Relaxed point defects in La12ScPd11AgSn11 (Amm2)

Each is one defect in a periodic cell, named by the atoms that it adds and removes. Nearby atoms may have rearranged, and its site needn't be the most stable one. Unless it was free, the lattice is the bulk crystal's, which may come from another functional.

One interstitial H atom (Ag2HLa24Pd22Sc2Sn22), relaxed in r2SCAN with the lattice free:
73
Lattice="0 -13.43 7.7545 0 0 -15.5091 8.4131 0 15.5091" pbc="T T T"
Sn 0.014 -0.003 -13.66
Pd 0.014 -2.213 -11.639
La 2.107 -0.003 -10.954
Sn 0.014 -6.671 -9.757
Sn 0.014 -1.672 -8.699
Pd 0.014 -9.141 -7.824
Pd 0.014 -4.482 -7.775
Pd 2.119 -0.003 -7.793
La 2.108 -6.745 -7.12
La 2.153 -2.808 -6.192
Sn 0.014 -0.003 -5.913
Sn 4.221 -0.003 -5.882
Sn 0.014 -8.37 -4.857
Sn 0.014 -5.124 -4.9
Pd 0.014 -11.222 -3.885
Pd 2.13 -6.745 -3.9
Pd 4.221 -2.273 -3.917
Ag 0.014 -2.29 -3.849
La 2.17 -0.003 -3.205
La 6.271 -0.003 -3.205
La 2.109 -9.517 -2.284
La 2.15 -4.031 -2.284
H 0.014 -0.003 -2.168
Sn 0.014 -6.764 -2.003
Sn 4.221 -6.782 -1.972
Sn 4.221 -1.746 -0.978
Sn 0.014 -11.763 -0.945
Sc 0.014 -1.512 -0.863
Pd 0.014 -4.294 -0.07
Pd 0.014 -8.953 -0.02
Pd 4.221 -8.947 -0.015
Pd 4.221 -4.509 -0.001
Pd 2.187 -0.003 0.02
Pd 6.254 -0.003 0.02
La 2.108 -6.69 0.635
La 6.333 -6.69 0.635
La 2.153 -10.627 1.562
La 2.155 -2.782 1.642
La 6.286 -2.782 1.642
Sn 4.221 -0.003 2.031
Sn 0.014 -8.311 2.854
Sn 4.221 -8.335 2.87
Sn 0.014 -5.065 2.897
Sn 4.221 -5.064 2.915
Pd 4.221 -11.162 3.837
Ag 0.014 -11.145 3.906
Pd 2.13 -6.69 3.854
Pd 6.311 -6.69 3.854
Pd 4.221 -2.267 3.904
La 6.334 -0.003 4.555
La 2.15 -9.405 5.471
La 6.291 -9.405 5.471
La 2.109 -3.919 5.471
La 6.332 -3.919 5.471
Sn 4.221 -6.653 5.783
Sn 4.221 -11.69 6.776
Sn 4.221 -1.662 6.792
Sc 0.014 -11.923 6.892
Pd 4.221 -4.488 7.739
Pd 6.322 -0.003 7.716
Pd 4.221 -8.926 7.754
La 6.333 -6.745 8.389
La 6.288 -2.808 9.317
La 2.155 -10.653 9.396
La 6.286 -10.653 9.396
Sn 4.221 -5.1 10.625
Sn 4.221 -8.371 10.669
Pd 6.311 -6.745 11.609
Pd 4.221 -11.168 11.658
La 6.332 -9.517 13.225
La 6.291 -4.031 13.225
Sn 4.221 -11.773 14.547
La 6.288 -10.627 17.072
